Relaxed structures from a DFT study of an O vacancy holding one H in amorphous Ga2O3

They can include metastable forms and reference structures, such as a clean host or a free molecule. Learned potentials proposed many of the starting structures, and made any amorphous part.

A periodic cell (72 Ga, 1 H and 107 O atoms, charge +1), relaxed in r2SCAN:
180
Lattice="12.8193 0 0 0 12.8193 0 0 0 12.8193" pbc="T T T"
Ga 8.354 9.35 0.102
O 12.07 9.689 0.079
Ga 11.359 3.945 0.24
O 3.845 7.875 0.211
O 2.73 12.564 0.248
O 10.577 2.307 0.281
O 8.061 3.807 0.475
Ga 6.433 1.709 0.58
O 1.769 9.725 0.604
O 5.691 0.035 0.654
Ga 1.613 1.112 0.75
O 8.169 11.108 0.711
Ga 1.526 4.531 0.842
O 10.497 12.257 0.82
O 0.466 7.332 0.975
Ga 3.16 10.938 1.071
Ga 4.875 6.509 1.164
Ga 11.462 6.874 1.329
O 8.802 8.076 1.275
O 2.017 2.797 1.435
O 0.093 0.308 1.458
O 6.637 5.566 1.51
Ga 11.211 1.123 1.566
O 11.075 5.114 1.651
O 5.899 8.032 1.838
Ga 0.252 9.085 1.813
Ga 7.518 7.112 2.016
O 4.817 10.719 2.072
Ga 9.113 12.007 2.131
O 6.492 2.333 2.274
Ga 7.392 3.969 2.294
O 12.142 2.816 2.454
O 11.465 8.224 2.536
O 1.261 5.017 2.617
Ga 5.554 12.382 2.553
O 3.964 6.005 2.669
O 2.367 11.288 2.83
O 9.869 0.813 2.911
O 4.289 0.919 2.914
O 12.489 10.51 2.888
Ga 0.542 12.149 3.036
O 7.35 12.272 3.042
Ga 1.151 2.936 3.102
O 1.653 8.302 3.11
Ga 5.431 9.324 3.074
O 8.981 4.037 3.252
Ga 10.917 3.97 3.307
Ga 2.205 6.514 3.262
O 1.644 0.956 3.479
O 9.492 10.778 3.502
Ga 5.086 2.468 3.573
Ga 10.932 9.56 3.73
O 7.857 6.735 3.795
O 6.193 4.198 3.872
O 6.994 9.513 4.056
Ga 2.361 9.678 4.098
O 3.628 3.552 4.249
Ga 3.141 12.687 4.157
O 4.14 8.976 4.341
Ga 4.564 5.198 4.371
Ga 7.864 11.123 4.444
Ga 8.857 5.363 4.547
O 10.707 5.457 4.549
O 12.415 0.041 4.557
O 4.853 11.974 4.603
Ga 9.751 1.288 4.708
O 10.962 2.721 4.85
O 2.943 6.26 4.944
Ga 8.096 8.242 4.857
O 9.917 8.279 4.86
O 1.075 3.078 4.954
H 0.084 7.248 5.191
O 1.877 11.024 5.195
O 5.713 1.993 5.267
Ga 0.82 1.209 5.352
O 11.626 10.033 5.46
O 8.395 2.166 5.644
Ga 5.802 0.252 5.741
Ga 6.782 3.46 5.774
Ga 11.718 6.442 5.76
O 2.537 0.661 5.854
Ga 2.675 3.47 5.858
Ga 11.694 11.821 5.888
O 7.405 12.184 5.888
O 10.036 12.646 5.904
O 5.332 4.912 6.138
O 7.98 4.989 6.087
Ga 4.205 8.822 6.2
O 2.344 8.738 6.322
O 8.568 9.938 6.305
O 7.133 7.716 6.395
Ga 11.574 3.236 6.485
Ga 10.373 9.188 6.57
O 12.354 4.884 6.677
Ga 2.445 6.796 6.691
Ga 6.58 6.039 6.884
O 5.47 9.889 6.913
O 12.782 1.88 6.957
Ga 1.549 10.568 6.953
O 2.4 4.913 7.078
O 10.796 7.415 7.165
Ga 8.796 11.79 7.227
O 0.149 11.905 7.229
O 4.314 7.251 7.282
O 3.288 2.597 7.384
Ga 7.196 9.304 7.441
O 5.007 0.249 7.462
Ga 8.713 2.193 7.47
Ga 3.15 0.701 7.604
O 7.097 3.048 7.723
O 10.283 3.13 7.848
O 10.414 10.607 7.907
O 3.066 11.31 7.908
Ga 5.304 11.374 8.021
O 1.071 6.854 8.097
O 8.831 0.529 8.283
Ga 0.501 5.091 8.273
O 0.598 9.806 8.444
O 7.238 11.088 8.37
Ga 3.255 4.046 8.605
Ga 0.125 1.216 8.664
O 6.556 5.814 8.743
Ga 12.019 11.058 8.82
Ga 10.786 6.83 8.911
O 1.915 0.804 9.089
Ga 4.18 7.329 9.148
O 11.608 0.07 9.154
Ga 6.569 3.947 9.211
O 7.465 8.714 9.178
O 1.518 3.993 9.349
O 11.666 5.221 9.252
Ga 0.89 8.22 9.344
O 2.856 8.592 9.326
O 4.814 3.366 9.537
Ga 3.122 10.368 9.519
Ga 9.964 0.558 9.748
Ga 10.822 3.575 9.682
O 3.519 5.696 9.651
O 4.97 10.611 9.684
O 9.209 6.631 9.794
O 11.789 8.069 9.842
O 12.348 2.532 9.892
Ga 7.223 7.077 10.043
Ga 6.874 10.271 10.119
O 9.606 2.254 10.295
O 5.361 7.722 10.473
O 2.019 11.185 10.737
O 7.488 3.87 10.756
O 12.13 10.847 10.755
Ga 2.298 0.175 10.919
O 4.15 0.577 10.863
Ga 1.009 3.093 10.941
O 6.742 11.925 11.028
O 9.597 12.168 11.044
Ga 4.422 2.404 11.08
O 1.129 8.392 11.225
Ga 3.539 5.165 11.406
O 2.903 3.409 11.482
O 10.241 4.368 11.54
Ga 9.427 6.03 11.535
Ga 11.276 8.55 11.553
O 1.186 1.377 11.739
O 9.743 9.61 11.717
O 7.629 6.393 11.78
O 6.858 9.3 11.816
Ga 0.797 10.177 11.785
Ga 5.094 12.095 11.89
Ga 8.97 2.769 11.991
Ga 5.056 8.829 11.996
Ga 10.827 11.174 12.138
Ga 8.134 12.328 12.138
Ga 6.727 4.692 12.29
O 4.26 10.497 12.269
O 5.542 2.904 12.392
O 0.24 4.061 12.391
O 5.046 5.52 12.363
O 10.789 6.97 12.394
O 8.022 1.25 12.597
O 2.324 5.82 12.622
Ga 1.968 7.689 12.742

A periodic cell (72 Ga, 1 H and 107 O atoms, charge +1), relaxed in HSE06:
180
Lattice="12.8193 0 0 0 12.8193 0 0 0 12.8193" pbc="T T T"
Ga 8.344 9.368 0.094
O 12.074 9.686 0.069
Ga 11.354 3.953 0.232
O 3.849 7.86 0.201
O 10.57 2.321 0.293
O 2.724 12.561 0.258
O 8.043 3.808 0.464
Ga 6.431 1.721 0.572
O 1.768 9.724 0.608
O 5.689 0.048 0.65
Ga 1.606 1.106 0.744
O 8.177 11.126 0.696
Ga 1.52 4.527 0.848
O 10.503 12.261 0.813
O 0.466 7.339 0.971
Ga 3.154 10.939 1.078
Ga 4.88 6.507 1.178
Ga 11.469 6.877 1.325
O 8.769 8.097 1.268
O 2 2.789 1.434
O 0.091 0.32 1.474
O 6.646 5.585 1.52
Ga 11.207 1.126 1.564
O 11.097 5.117 1.647
Ga 0.254 9.084 1.813
O 5.879 8.034 1.868
Ga 7.505 7.134 2.031
O 4.811 10.728 2.083
Ga 9.12 12.007 2.122
O 6.479 2.357 2.257
Ga 7.39 3.984 2.288
O 12.136 2.819 2.466
O 11.46 8.231 2.526
Ga 5.556 12.389 2.541
O 1.274 5.014 2.618
O 3.972 6.007 2.685
O 2.367 11.287 2.844
O 9.877 0.806 2.912
O 4.303 0.925 2.922
O 12.491 10.508 2.883
Ga 0.544 12.144 3.043
O 7.349 12.274 3.027
Ga 1.138 2.921 3.098
O 1.653 8.29 3.118
Ga 5.419 9.336 3.091
O 8.986 4.061 3.235
Ga 10.917 3.978 3.307
Ga 2.213 6.506 3.274
O 1.647 0.952 3.482
O 9.485 10.776 3.49
Ga 5.1 2.471 3.581
Ga 10.928 9.56 3.726
O 7.869 6.755 3.8
O 6.205 4.196 3.877
O 6.988 9.522 4.066
Ga 2.348 9.667 4.11
Ga 3.149 12.692 4.144
O 3.651 3.554 4.269
Ga 4.575 5.198 4.378
O 4.132 8.988 4.356
Ga 7.859 11.132 4.426
Ga 8.865 5.378 4.534
O 12.426 0.039 4.564
O 10.713 5.46 4.55
O 4.854 11.983 4.6
Ga 9.762 1.286 4.706
O 10.958 2.728 4.852
O 1.091 3.066 4.949
Ga 8.092 8.257 4.869
O 9.91 8.291 4.863
O 2.946 6.252 4.952
H 0.094 7.239 5.206
O 1.841 11 5.199
O 5.738 1.989 5.264
Ga 0.834 1.202 5.352
O 11.612 10.039 5.452
O 8.408 2.164 5.64
Ga 5.804 0.248 5.739
O 2.539 0.639 5.85
Ga 6.796 3.464 5.764
Ga 11.723 6.431 5.772
Ga 2.675 3.484 5.858
Ga 11.697 11.82 5.887
O 7.408 12.178 5.878
O 10.039 12.642 5.896
O 5.36 4.93 6.129
O 8 4.987 6.074
Ga 4.193 8.819 6.212
O 2.338 8.729 6.327
O 8.567 9.933 6.321
O 7.139 7.717 6.402
Ga 11.581 3.225 6.486
Ga 10.373 9.19 6.567
O 12.358 4.872 6.685
Ga 2.446 6.794 6.697
Ga 6.618 6.033 6.882
O 5.461 9.879 6.924
O 12.787 1.87 6.952
Ga 1.542 10.561 6.957
O 2.409 4.913 7.084
O 10.803 7.419 7.168
Ga 8.795 11.785 7.219
O 0.138 11.892 7.235
O 4.295 7.255 7.295
O 3.268 2.596 7.381
Ga 7.19 9.307 7.446
O 4.997 0.234 7.453
Ga 8.718 2.188 7.46
Ga 3.15 0.705 7.593
O 7.114 3.056 7.713
O 10.291 3.114 7.846
O 10.417 10.606 7.902
O 3.061 11.291 7.907
Ga 5.292 11.365 8.021
O 1.075 6.849 8.109
O 8.842 0.527 8.273
Ga 0.495 5.095 8.283
O 7.225 11.089 8.368
O 0.596 9.805 8.454
Ga 3.248 4.043 8.61
Ga 0.128 1.209 8.659
O 6.576 5.808 8.737
Ga 12.016 11.056 8.821
Ga 10.787 6.838 8.915
O 1.916 0.791 9.079
O 11.613 0.071 9.159
Ga 6.568 3.943 9.201
O 11.652 5.219 9.244
Ga 4.167 7.323 9.156
O 7.451 8.719 9.181
Ga 0.89 8.22 9.35
O 2.852 8.589 9.335
O 1.516 4.004 9.354
O 4.816 3.352 9.516
Ga 3.111 10.363 9.518
Ga 9.968 0.559 9.741
Ga 10.83 3.567 9.674
O 3.537 5.684 9.666
O 4.958 10.613 9.685
O 9.214 6.652 9.797
O 12.362 2.535 9.879
O 11.795 8.057 9.861
Ga 7.218 7.08 10.036
Ga 6.854 10.272 10.115
O 9.624 2.252 10.302
O 5.356 7.722 10.468
O 7.482 3.861 10.744
O 2.023 11.182 10.745
O 12.132 10.853 10.758
Ga 2.297 0.17 10.909
O 4.143 0.574 10.873
Ga 1.012 3.093 10.942
O 6.733 11.919 11.033
O 9.597 12.179 11.041
Ga 4.423 2.399 11.062
O 1.142 8.393 11.228
Ga 3.54 5.16 11.421
O 2.909 3.405 11.467
O 10.237 4.374 11.54
Ga 9.422 6.033 11.529
Ga 11.265 8.552 11.56
O 1.195 1.374 11.732
O 9.745 9.62 11.723
O 7.624 6.378 11.759
O 6.848 9.303 11.813
Ga 0.797 10.169 11.784
Ga 5.089 12.094 11.897
Ga 8.967 2.774 11.988
Ga 5.049 8.828 11.99
Ga 10.826 11.179 12.13
Ga 8.131 12.34 12.123
Ga 6.723 4.687 12.271
O 4.266 10.496 12.282
O 5.544 2.896 12.366
O 0.239 4.05 12.395
O 5.044 5.505 12.385
O 10.768 6.979 12.403
O 8.015 1.257 12.585
O 2.318 5.811 12.627
Ga 1.969 7.685 12.743

A periodic cell (72 Ga and 108 O atoms), relaxed in r2SCAN:
180
Lattice="12.8193 0 0 0 12.8193 0 0 0 12.8193" pbc="T T T"
Ga 8.378 9.365 0.088
O 12.104 9.684 0.128
Ga 11.383 3.926 0.239
O 3.826 7.833 0.217
O 10.601 2.285 0.273
O 2.99 12.544 0.343
O 8.108 3.827 0.473
Ga 6.417 1.653 0.638
Ga 1.614 4.434 0.65
Ga 1.742 1.026 0.672
O 1.772 9.816 0.704
O 8.227 11.112 0.716
O 5.79 12.75 0.737
O 10.572 12.269 0.858
O 0.532 7.352 0.982
Ga 4.905 6.49 1.108
O 8.874 8.066 1.222
O 2.068 2.742 1.304
Ga 3.172 10.924 1.29
Ga 11.526 6.875 1.352
O 0.197 0.298 1.45
O 6.652 5.555 1.484
Ga 11.294 1.137 1.576
O 11.123 5.115 1.647
O 5.974 8.053 1.633
Ga 0.327 9.085 1.848
Ga 7.571 7.098 1.925
Ga 9.151 12.039 2.132
O 6.563 2.359 2.289
Ga 7.457 3.984 2.281
O 4.793 10.592 2.282
O 12.164 2.818 2.405
O 1.29 4.953 2.415
O 3.972 5.989 2.587
O 11.541 8.195 2.595
Ga 5.597 12.295 2.649
O 4.391 0.966 2.845
O 9.925 0.836 2.917
O 12.532 10.474 2.949
O 2.363 11.565 2.928
Ga 1.209 2.999 2.991
Ga 0.584 12.133 3.046
Ga 5.477 9.096 3.126
O 7.411 12.276 3.063
O 9.042 4.045 3.241
Ga 2.205 6.402 3.168
O 1.733 8.222 3.165
Ga 10.963 3.995 3.291
O 1.702 1.2 3.499
O 9.558 10.807 3.495
Ga 5.152 2.515 3.555
O 7.95 6.741 3.704
Ga 10.948 9.573 3.742
O 6.306 4.273 3.861
Ga 3.203 0.044 4.035
O 7.114 9.513 3.969
O 3.737 3.621 4.108
Ga 4.691 5.315 4.27
O 4.849 7.951 4.4
O 12.515 0.091 4.533
O 10.72 5.52 4.54
Ga 7.931 11.114 4.462
Ga 8.848 5.346 4.552
O 4.882 12.075 4.591
Ga 9.769 1.337 4.701
O 10.995 2.775 4.823
Ga 8.14 8.21 4.807
Ga 1.381 8.915 4.833
O 1.077 3.277 4.869
O 2.75 5.885 4.879
O 9.977 8.286 4.901
Ga 0.88 1.389 5.262
O 5.746 2.058 5.267
O 1.414 10.621 5.332
O 0.367 7.372 5.428
O 11.56 10.118 5.506
O 8.428 2.229 5.623
Ga 2.657 3.91 5.638
Ga 5.861 0.317 5.735
O 2.445 0.461 5.831
Ga 6.764 3.564 5.788
Ga 11.589 6.543 5.809
Ga 11.745 11.908 5.857
O 7.46 12.268 5.85
O 10.091 12.73 5.933
O 5.325 4.983 6.089
O 7.96 5.058 6.099
Ga 4.463 8.488 6.091
O 2.626 8.414 6.233
O 8.587 10.057 6.285
O 7.361 7.742 6.421
Ga 11.56 3.324 6.464
Ga 1.866 6.733 6.466
Ga 10.332 9.267 6.621
O 12.292 4.985 6.714
O 5.472 9.912 6.713
O 12.799 1.981 6.866
Ga 6.488 6.177 6.956
O 3.299 2.804 7.13
O 2.255 5.039 7.138
Ga 1.497 10.883 7.099
O 10.767 7.504 7.235
Ga 8.76 11.837 7.233
O 0.081 12.115 7.332
O 4.966 0.256 7.41
Ga 3.221 0.976 7.423
Ga 8.712 2.222 7.444
O 4.914 7.298 7.444
Ga 7.17 9.35 7.401
O 7.086 3.049 7.708
O 10.286 3.144 7.843
Ga 5.129 11.305 7.9
O 10.37 10.624 8.001
O 3.084 11.242 7.967
O 0.88 6.895 8.184
O 8.797 0.566 8.288
Ga 0.453 5.1 8.349
O 7.159 11.123 8.321
Ga 0.057 1.145 8.497
Ga 3.253 4.094 8.523
O 0.578 9.911 8.482
O 6.684 5.774 8.799
O 1.939 0.893 8.887
Ga 11.935 11.076 8.929
Ga 10.817 6.892 8.975
Ga 4.26 7.347 9.145
O 11.554 0.093 9.232
Ga 6.571 3.935 9.213
O 2.845 8.524 9.24
O 7.406 8.749 9.156
O 11.625 5.234 9.309
O 1.55 4.005 9.352
Ga 0.88 8.287 9.37
O 4.79 3.318 9.482
O 3.598 5.687 9.571
Ga 3.127 10.274 9.574
O 4.951 10.505 9.593
Ga 10.827 3.557 9.688
Ga 9.891 0.554 9.78
O 12.375 2.516 9.773
O 9.248 6.745 9.875
O 11.812 8.141 9.912
Ga 7.238 7.117 10.066
Ga 6.797 10.321 10.083
O 9.612 2.26 10.319
Ga 2.305 0.209 10.611
O 5.361 7.685 10.567
O 2.06 11.216 10.743
O 4.128 0.58 10.827
O 7.448 3.784 10.778
O 12.157 10.949 10.848
Ga 1.011 3.019 10.868
Ga 4.431 2.399 11.069
O 6.575 11.929 11.071
O 9.497 12.165 11.07
O 1.216 8.515 11.24
Ga 3.563 5.158 11.315
O 2.906 3.405 11.472
O 10.244 4.365 11.557
Ga 9.453 6.038 11.573
Ga 11.299 8.564 11.633
O 1.262 1.285 11.652
O 9.788 9.631 11.73
O 7.643 6.36 11.793
O 6.91 9.311 11.786
Ga 0.825 10.257 11.874
Ga 8.978 2.741 12.021
Ga 4.905 12.124 12.04
Ga 5.123 8.817 12.095
Ga 7.989 12.309 12.144
Ga 10.792 11.221 12.158
O 0.232 3.98 12.306
Ga 6.745 4.667 12.286
O 5.038 5.446 12.345
O 5.522 2.825 12.427
O 2.267 5.812 12.438
O 10.85 6.953 12.421
O 4.268 10.431 12.364
O 8.017 1.234 12.637
Ga 1.991 7.663 12.699

A periodic cell (72 Ga, 1 H and 107 O atoms, net moment 1 μB), relaxed in r2SCAN:
180
Lattice="12.8193 0 0 0 12.8193 0 0 0 12.8193" pbc="T T T"
O 3.727 7.91 0.103
Ga 8.259 9.364 0.136
O 12 9.695 0.139
O 10.556 2.265 0.228
Ga 11.418 3.874 0.245
O 2.899 12.639 0.322
O 8.066 3.88 0.513
Ga 6.399 1.765 0.62
O 5.726 0.069 0.696
Ga 1.675 1.141 0.69
O 1.675 9.883 0.685
O 8.136 11.136 0.723
Ga 1.682 4.653 0.806
O 10.486 12.239 0.866
O 0.473 7.33 0.991
Ga 4.634 6.494 1.106
Ga 3.09 11.002 1.192
O 8.584 8.099 1.347
O 0.135 0.302 1.382
O 2.059 2.845 1.359
Ga 11.493 6.817 1.373
Ga 11.209 1.094 1.532
O 11.004 5.073 1.607
O 6.441 5.495 1.597
O 3.154 5.796 1.889
O 5.662 7.951 1.85
Ga 0.227 9.107 1.857
Ga 7.313 7.078 2.041
O 4.805 10.754 2.01
Ga 9.082 12.014 2.157
O 6.499 2.425 2.299
Ga 7.47 4.003 2.326
O 12.061 2.732 2.373
O 0.857 4.919 2.499
O 11.439 8.192 2.556
Ga 5.541 12.409 2.588
O 9.873 0.803 2.922
O 4.32 1.086 2.9
O 12.389 10.538 2.884
O 2.31 11.476 2.928
Ga 1.056 2.977 2.955
Ga 0.511 12.149 2.998
O 1.521 8.276 3.128
Ga 5.281 9.305 3.067
O 7.336 12.27 3.059
Ga 1.895 6.387 3.157
O 9.054 3.996 3.276
Ga 10.96 3.975 3.26
O 1.598 1.112 3.423
O 9.435 10.748 3.497
Ga 5.175 2.569 3.647
Ga 10.875 9.542 3.737
O 7.893 6.664 3.763
Ga 3.153 0.021 4.007
O 6.911 9.45 4.033
O 6.502 4.176 4.071
O 3.9 3.898 4.286
O 4.003 9.389 4.325
Ga 2.154 9.387 4.433
Ga 7.809 11.057 4.437
O 12.428 0.069 4.53
Ga 8.936 5.348 4.548
O 10.797 5.464 4.508
O 4.863 12.082 4.501
Ga 9.828 1.266 4.716
H 2.15 6.094 4.664
O 5.026 7.032 4.658
O 11.027 2.728 4.829
O 1.152 3.176 4.847
Ga 5.135 5.273 4.758
Ga 8.022 8.171 4.83
O 9.851 8.267 4.871
Ga 0.834 1.302 5.247
O 5.761 2.008 5.332
O 1.416 10.761 5.301
O 11.52 10.042 5.484
Ga 5.819 0.245 5.724
O 8.492 2.116 5.719
Ga 2.716 3.64 5.69
O 2.469 0.522 5.773
Ga 11.723 6.498 5.772
Ga 6.983 3.362 5.909
Ga 4.454 8.356 5.856
Ga 11.735 11.82 5.851
O 7.414 12.19 5.853
O 10.078 12.656 5.942
O 2.464 8.39 6.077
O 8.251 4.948 6.179
O 8.524 9.968 6.3
Ga 11.605 3.276 6.462
O 5.634 4.735 6.492
O 7.328 7.647 6.505
Ga 10.288 9.188 6.585
O 12.396 4.917 6.705
O 5.443 9.67 6.793
O 0.013 1.924 6.878
O 2.577 5.042 6.904
Ga 2.443 6.86 7.015
Ga 6.914 5.958 7.052
Ga 1.431 10.717 7.08
O 3.29 2.674 7.196
O 10.745 7.436 7.219
Ga 8.75 11.755 7.226
O 0.046 12.014 7.335
O 4.912 0.117 7.378
O 4.312 7.184 7.406
Ga 3.167 0.824 7.46
Ga 8.841 2.105 7.546
Ga 7.167 9.287 7.464
O 7.265 2.986 7.842
Ga 5.062 11.155 7.841
O 10.379 3.082 7.866
O 10.332 10.577 7.974
O 3.017 11.163 7.953
O 8.844 0.447 8.334
O 1.028 6.829 8.258
O 7.109 11.078 8.308
Ga 0.394 5.084 8.375
Ga 3.335 4.088 8.473
O 0.495 9.807 8.457
Ga 0.074 1.169 8.553
O 1.92 0.832 8.925
O 6.711 5.788 8.881
Ga 11.9 11.058 8.892
Ga 10.72 6.868 8.967
O 1.582 4.002 9.237
Ga 4.221 7.377 9.206
O 7.436 8.749 9.229
O 11.592 0.092 9.273
Ga 6.618 3.915 9.264
O 11.588 5.237 9.296
Ga 0.805 8.261 9.436
O 2.782 8.537 9.406
O 4.847 3.304 9.45
O 3.618 5.669 9.547
Ga 3.076 10.312 9.636
O 4.914 10.475 9.588
Ga 10.83 3.545 9.721
Ga 9.924 0.521 9.834
O 12.409 2.566 9.805
O 9.194 6.688 9.92
O 11.742 8.07 9.916
Ga 6.771 10.348 10.087
Ga 7.234 7.135 10.151
O 9.585 2.247 10.291
O 5.362 7.707 10.548
Ga 2.271 0.235 10.708
O 1.924 11.253 10.722
O 4.11 0.606 10.818
O 12.031 10.853 10.815
Ga 1.04 3.115 10.901
O 7.468 3.83 10.852
Ga 4.431 2.421 11.037
O 6.573 11.963 11.057
O 9.469 12.145 11.102
Ga 3.502 5.186 11.296
O 1.044 8.532 11.28
O 2.913 3.416 11.406
O 10.246 4.351 11.554
Ga 9.407 6.003 11.635
Ga 11.23 8.55 11.633
O 1.224 1.364 11.668
O 6.792 9.357 11.825
O 9.677 9.578 11.776
O 7.606 6.381 11.877
Ga 0.72 10.287 11.88
Ga 8.937 2.804 11.998
Ga 4.998 8.888 12.005
Ga 4.923 12.168 12.005
O 2.068 5.849 12.196
O 4.143 10.518 12.212
Ga 10.712 11.154 12.19
Ga 7.967 12.354 12.164
O 4.97 5.531 12.318
O 5.487 2.922 12.41
O 0.282 3.996 12.392
Ga 6.66 4.706 12.354
O 10.749 6.977 12.475
O 7.974 1.293 12.611
Ga 1.899 7.651 12.667

A periodic cell (72 Ga, 1 H and 107 O atoms, net moment 1 μB), relaxed in HSE06:
180
Lattice="12.8193 0 0 0 12.8193 0 0 0 12.8193" pbc="T T T"
O 3.73 7.898 0.088
Ga 8.249 9.385 0.128
O 12.006 9.694 0.124
O 10.547 2.285 0.241
Ga 11.41 3.888 0.236
O 2.864 12.641 0.306
O 8.051 3.881 0.502
Ga 6.393 1.772 0.614
O 5.705 0.084 0.693
Ga 1.654 1.143 0.686
O 1.674 9.887 0.688
O 8.14 11.156 0.709
Ga 1.672 4.644 0.817
O 10.486 12.249 0.858
O 0.469 7.339 0.984
Ga 4.636 6.494 1.111
Ga 3.081 11.018 1.187
O 8.549 8.117 1.333
O 0.121 0.323 1.403
O 2.039 2.84 1.359
Ga 11.493 6.829 1.365
Ga 11.199 1.108 1.536
O 11.024 5.083 1.603
O 6.448 5.513 1.602
O 3.157 5.802 1.894
O 5.641 7.953 1.875
Ga 0.231 9.107 1.857
O 4.789 10.765 2.024
Ga 7.299 7.099 2.056
Ga 9.086 12.017 2.149
O 6.483 2.448 2.285
Ga 7.462 4.017 2.316
O 12.052 2.74 2.39
O 0.866 4.913 2.506
O 11.435 8.202 2.545
Ga 5.536 12.415 2.582
O 9.874 0.8 2.924
O 4.327 1.092 2.909
O 12.389 10.538 2.876
O 2.306 11.506 2.917
Ga 1.046 2.97 2.963
Ga 0.508 12.149 2.999
O 7.332 12.272 3.044
O 1.511 8.259 3.136
Ga 5.27 9.319 3.078
Ga 1.901 6.377 3.162
O 9.052 4.022 3.255
Ga 10.954 3.986 3.259
O 1.599 1.124 3.433
O 9.428 10.749 3.484
Ga 5.183 2.571 3.653
Ga 10.871 9.546 3.729
O 7.898 6.683 3.767
Ga 3.154 0.027 4.001
O 6.907 9.458 4.038
O 6.508 4.177 4.073
O 3.914 3.891 4.309
O 3.996 9.371 4.335
Ga 7.803 11.065 4.417
O 12.442 0.062 4.536
Ga 8.934 5.358 4.537
O 10.793 5.467 4.51
Ga 2.15 9.344 4.454
O 4.864 12.091 4.494
Ga 9.832 1.268 4.715
H 2.149 6.08 4.673
O 5.03 7.02 4.685
O 11.016 2.735 4.835
Ga 5.144 5.264 4.771
Ga 8.02 8.183 4.839
O 1.16 3.169 4.855
O 9.845 8.28 4.869
Ga 0.843 1.297 5.249
O 5.781 2.001 5.327
O 1.412 10.724 5.301
O 11.51 10.049 5.471
Ga 5.82 0.24 5.721
O 8.496 2.113 5.719
Ga 2.717 3.638 5.699
O 2.471 0.512 5.773
Ga 11.724 6.483 5.781
Ga 11.731 11.819 5.848
O 7.414 12.178 5.845
Ga 6.994 3.361 5.906
Ga 4.454 8.341 5.868
O 10.078 12.654 5.931
O 2.469 8.356 6.077
O 8.262 4.948 6.168
O 8.526 9.962 6.317
Ga 11.609 3.263 6.466
O 5.66 4.734 6.493
O 7.333 7.646 6.509
Ga 10.292 9.19 6.578
O 12.394 4.904 6.716
O 5.438 9.655 6.808
O 0.013 1.911 6.88
O 2.584 5.033 6.916
Ga 6.938 5.953 7.05
Ga 2.447 6.846 7.036
Ga 1.425 10.718 7.076
O 3.277 2.667 7.205
O 10.755 7.443 7.22
Ga 8.753 11.75 7.217
O 0.042 12 7.328
O 4.904 0.103 7.366
O 4.301 7.179 7.426
Ga 3.166 0.82 7.458
Ga 8.844 2.1 7.541
Ga 7.165 9.285 7.466
O 7.277 2.988 7.839
Ga 5.064 11.148 7.842
O 10.382 3.069 7.867
O 3.015 11.15 7.94
O 10.344 10.579 7.965
O 8.86 0.442 8.325
O 1.029 6.823 8.271
O 7.099 11.075 8.306
Ga 0.385 5.084 8.385
Ga 3.325 4.081 8.485
O 0.504 9.809 8.464
Ga 0.088 1.174 8.561
O 1.927 0.813 8.931
O 6.73 5.783 8.875
Ga 11.906 11.06 8.889
Ga 10.725 6.878 8.967
O 1.576 4.008 9.245
Ga 4.21 7.366 9.222
O 7.428 8.752 9.23
O 11.607 0.094 9.267
Ga 6.618 3.912 9.255
O 11.575 5.237 9.288
O 4.849 3.301 9.443
Ga 0.806 8.262 9.44
O 2.782 8.535 9.403
O 3.619 5.658 9.568
Ga 3.066 10.309 9.616
O 4.902 10.491 9.594
Ga 10.832 3.542 9.715
Ga 9.939 0.524 9.822
O 12.414 2.573 9.8
O 9.201 6.708 9.916
O 11.748 8.064 9.93
Ga 7.232 7.135 10.142
Ga 6.759 10.345 10.082
O 9.601 2.244 10.298
O 5.363 7.713 10.543
Ga 2.278 0.224 10.729
O 1.938 11.243 10.726
O 4.113 0.601 10.828
O 7.467 3.824 10.841
O 12.043 10.862 10.814
Ga 1.039 3.114 10.907
Ga 4.434 2.414 11.025
O 6.589 11.959 11.056
O 9.489 12.161 11.099
Ga 3.503 5.172 11.312
O 1.064 8.524 11.28
O 2.917 3.405 11.393
O 10.242 4.358 11.549
Ga 9.405 6.008 11.622
Ga 11.216 8.556 11.635
O 1.221 1.364 11.662
O 6.784 9.365 11.822
O 9.679 9.596 11.784
O 7.605 6.37 11.853
Ga 0.727 10.272 11.876
Ga 8.931 2.807 11.995
Ga 4.992 8.891 11.999
Ga 4.946 12.161 11.994
Ga 7.988 12.366 12.147
O 2.074 5.833 12.217
O 4.158 10.525 12.23
Ga 10.726 11.162 12.187
Ga 6.661 4.704 12.336
O 4.972 5.522 12.329
O 5.492 2.918 12.388
O 0.277 3.993 12.392
O 10.729 6.987 12.478
O 7.966 1.299 12.603
Ga 1.901 7.638 12.668
